Relaxed point defects in MgHgS2 (P-4m2)

Each is one defect in a periodic cell, named by the atoms that it adds and removes. Nearby atoms may have rearranged, and its site needn't be the most stable one. Unless it was free, the lattice is the bulk crystal's, which may come from another functional.

One S vacancy (Hg16Mg16S31), relaxed in HSE06:
63
Lattice="-8.2381 -8.2381 0 8.2381 -8.2381 0 0 8.2381 11.4228" pbc="T T T"
Mg 0 -8.204 0.045
Mg 0 -4.153 0.045
Mg -4.147 -8.216 0.054
Mg 4.147 -8.216 0.054
Mg -4.147 -4.141 0.054
Mg 4.147 -4.141 0.054
S -4.119 -10.298 1.353
S 4.119 -10.298 1.353
S 0 -10.246 1.406
S -4.374 -6.179 1.414
S 0 -6.179 1.419
S 4.374 -6.179 1.414
S 0 -2.111 1.406
Hg -6.832 -6.179 2.523
Hg 6.832 -6.179 2.523
Hg -2.209 -6.179 2.805
Hg 2.209 -6.179 2.805
Hg -2.101 -10.348 2.938
Hg 2.101 -10.348 2.938
Hg -2.101 -2.009 2.938
Hg 2.101 -2.009 2.938
S -6.224 -4.202 4.324
S 6.224 -4.202 4.324
S -2.014 0.083 4.324
S 2.014 0.083 4.324
S -2.082 -8.224 4.364
S 2.082 -8.224 4.364
S -2.082 -4.133 4.364
S 2.082 -4.133 4.364
Mg 0 -12.346 5.708
Mg -4.165 -8.214 5.668
Mg 0 -8.243 5.676
Mg 4.165 -8.214 5.668
Mg -4.165 -4.143 5.668
Mg 0 -4.114 5.676
Mg 4.165 -4.143 5.668
Mg 0 -0.011 5.708
S 0 -6.179 7.023
S -4.119 -2.06 7.022
S 4.119 -2.06 7.022
S 0 -10.287 7.068
S -4.144 -6.179 7.063
S 4.144 -6.179 7.063
S 0 -2.07 7.068
S 0 2.06 7.072
Hg -2.061 -6.179 8.505
Hg 2.061 -6.179 8.505
Hg -6.156 -2.089 8.558
Hg 6.156 -2.089 8.558
Hg -2.082 -2.03 8.558
Hg 2.082 -2.03 8.558
Hg -2.037 2.06 8.601
Hg 2.037 2.06 8.601
S -2.05 -4.137 10.087
S 2.05 -4.137 10.087
S -6.189 0.018 10.087
S -2.076 0.001 10.13
S 2.076 0.001 10.13
S 6.189 0.018 10.087
S -2.076 4.118 10.13
S 2.076 4.118 10.13
Mg 0 -3.84 11.302
Mg 0 7.959 11.302
